Relaxed structures: I41/amd LuPO4(100) on I41/amd HfSiO4(100)

1 cell of LuPO4(100) on 1 of HfSiO4(100), with [001] along [001]; the film is strained by +0.8% and −2.2% in the plane and +0.3% along its normal. The learned potential PET-MAD placed the film on the substrate, for up to three pairs of terminations. DFT then relaxed up to 6 Å on each side of the interface, with the rest of the substrate held and the rest of the film rigid, and the same atoms of each slab alone.

The interface (12 Hf, 12 Lu, 96 O, 12 P and 12 Si atoms), relaxed in r2SCAN+rVV10:
144
Lattice="5.9625 0 0 0 6.557 0 0 0 53.76" pbc="T T F"
O 5.711 0.001 7.371
O 4.722 3.277 7.372
O 3.362 1.182 8.425
O 1.109 2.094 8.423
Si 5.926 3.277 8.428
O 1.108 4.462 8.422
O 3.361 5.371 8.423
Si 4.507 6.555 8.428
Hf 3.05 3.277 8.605
Hf 1.419 6.556 8.605
O 4.947 3.279 9.777
O 5.487 6.555 9.777
O 2.587 3.279 10.624
O 1.883 6.555 10.625
Hf 5.941 0 11.828
O 4.043 1.214 11.84
O 0.427 2.063 11.84
Si 1.5 3.277 11.837
Hf 4.493 3.279 11.828
O 0.428 4.492 11.841
O 4.044 5.342 11.84
Si 2.972 6.556 11.836
O 1.904 0 13.052
O 2.567 3.279 13.052
O 5.549 0 13.904
O 4.886 3.279 13.904
Hf 1.491 0 15.117
Si 4.472 0 15.117
O 3.395 1.213 15.117
O 1.077 2.065 15.117
Si 0 3.279 15.117
Hf 2.981 3.279 15.117
O 1.077 4.492 15.117
O 3.395 5.344 15.117
O 5.549 0 16.33
O 4.886 3.279 16.33
O 1.904 0 17.182
O 2.567 3.279 17.182
Hf 0 0 18.395
Si 2.981 0 18.395
O 4.058 1.213 18.395
O 0.414 2.065 18.395
Si 1.491 3.279 18.395
Hf 4.472 3.279 18.395
O 0.414 4.492 18.395
O 4.058 5.344 18.395
O 1.904 0 19.609
O 2.567 3.279 19.609
O 5.549 0 20.461
O 4.886 3.279 20.461
Hf 1.494 0 21.675
Si 4.475 0 21.675
O 3.401 1.214 21.674
O 1.071 2.064 21.674
Hf 2.978 3.278 21.675
Si 5.96 3.278 21.675
O 1.071 4.492 21.674
O 3.401 5.343 21.674
O 5.547 0 22.894
O 4.888 3.278 22.894
O 1.91 -0.001 23.733
O 2.562 3.278 23.733
Si 2.966 -0.001 24.966
O 4.055 1.21 24.964
O 0.417 2.067 24.964
Si 1.506 3.278 24.966
Hf 4.479 3.278 24.955
O 0.418 4.489 24.964
O 4.054 5.346 24.964
Hf 5.956 6.556 24.955
O 2.604 3.278 26.154
O 1.868 6.556 26.154
O 5.007 3.278 27.076
O 5.428 6.556 27.075
O 3.502 1.181 28.283
O 0.971 2.095 28.283
Lu 2.978 3.277 28.283
P 5.96 3.277 28.285
O 0.971 4.459 28.283
O 3.502 5.374 28.283
Lu 1.494 6.556 28.283
P 4.475 6.556 28.285
O 4.992 3.278 29.474
O 5.443 6.555 29.474
O 2.461 3.277 30.452
O 2.012 6.556 30.452
O 3.953 1.179 31.648
O 0.519 2.096 31.648
P 1.503 3.277 31.649
Lu 4.481 3.277 31.649
O 0.52 4.458 31.648
O 3.952 5.375 31.648
P 2.97 6.556 31.649
Lu 5.954 6.555 31.649
O 2.01 -0.001 32.847
O 2.463 3.276 32.847
O 4.991 3.279 33.815
O 5.444 6.553 33.815
O 3.504 1.171 35.012
O 0.968 2.103 35.013
Lu 2.973 3.277 35.013
P 5.947 3.277 35.013
O 0.969 4.45 35.013
O 3.502 5.384 35.014
Lu 1.5 6.556 35.013
P 4.488 6.555 35.013
O 4.991 3.278 36.211
O 5.444 6.554 36.211
O 2.01 0 37.179
O 2.462 3.274 37.179
O 3.95 1.171 38.376
O 0.521 2.105 38.378
P 1.507 3.277 38.377
Lu 4.481 3.277 38.377
O 0.523 4.449 38.375
O 3.949 5.382 38.377
P 2.966 6.556 38.376
Lu 5.954 6.555 38.377
O 2.01 -0.001 39.574
O 2.463 3.276 39.574
O 4.991 3.279 40.542
O 5.444 6.553 40.542
O 3.526 1.179 41.743
O 0.945 2.095 41.745
P 5.934 3.277 41.747
O 0.946 4.458 41.748
O 3.525 5.375 41.748
P 4.501 6.556 41.746
Lu 1.527 0 41.769
Lu 2.948 3.279 41.769
O 5.455 0 42.947
O 4.978 3.274 42.947
O 2.097 0 43.931
O 2.377 3.275 43.932
Lu 0.071 0 45.077
Lu 4.401 3.278 45.079
O 3.998 1.16 45.238
O 0.474 2.115 45.237
P 1.499 3.277 45.225
O 0.474 4.438 45.232
O 3.998 5.393 45.234
P 2.973 6.556 45.226
O 2.511 3.279 46.336
O 1.959 6.554 46.336

The strained slab of I41/amd LuPO4(100) alone (12 Lu, 48 O and 12 P atoms), relaxed in r2SCAN+rVV10:
72
Lattice="5.9625 0 0 0 6.557 0 0 0 33.6" pbc="T T F"
O 4.939 3.271 7.203
O 5.497 6.55 7.203
O 3.447 1.155 8.3
O 1.026 2.108 8.3
P 5.957 3.271 8.31
O 1.026 4.434 8.3
O 3.447 5.387 8.3
P 4.479 6.549 8.31
Lu 3.057 3.271 8.454
Lu 1.416 6.55 8.454
O 5.069 3.271 9.6
O 5.367 6.549 9.6
O 2.48 3.271 10.558
O 1.993 6.55 10.557
Lu 4.502 3.271 11.747
Lu 5.934 6.549 11.747
O 3.941 1.177 11.754
O 0.532 2.087 11.754
P 1.51 3.271 11.755
O 0.533 4.455 11.754
O 3.94 5.365 11.754
P 2.963 6.55 11.755
O 2.463 3.27 12.953
O 2.01 6.55 12.953
O 4.992 3.273 13.921
O 5.444 6.547 13.921
O 3.505 1.165 15.117
O 0.969 2.097 15.118
Lu 2.973 3.271 15.118
P 5.948 3.271 15.118
O 0.969 4.444 15.118
O 3.503 5.378 15.12
Lu 1.5 6.55 15.118
P 4.488 6.549 15.118
O 4.992 3.272 16.316
O 5.444 6.548 16.316
O 2.463 3.268 17.284
O 2.01 6.551 17.284
O 3.951 1.165 18.482
O 0.521 2.099 18.483
P 1.507 3.271 18.482
Lu 4.481 3.271 18.482
O 0.524 4.443 18.481
O 3.95 5.376 18.482
P 2.967 6.549 18.482
Lu 5.955 6.549 18.482
O 2.463 3.27 19.68
O 2.01 6.55 19.68
O 4.992 3.273 20.648
O 5.444 6.547 20.648
O 3.527 1.173 21.849
O 0.946 2.089 21.85
Lu 2.948 3.273 21.874
P 5.934 3.271 21.852
O 0.946 4.452 21.853
O 3.526 5.369 21.853
P 4.501 6.549 21.851
Lu 1.527 6.551 21.875
O 4.978 3.268 23.052
O 5.455 6.551 23.053
O 2.377 3.269 24.037
O 2.098 6.551 24.036
Lu 4.402 3.271 25.184
Lu 0.072 6.551 25.182
O 3.999 1.154 25.343
O 0.474 2.109 25.343
P 1.5 3.271 25.331
O 0.474 4.432 25.338
O 3.998 5.387 25.339
P 2.973 6.55 25.332
O 2.511 3.273 26.442
O 1.96 6.548 26.442
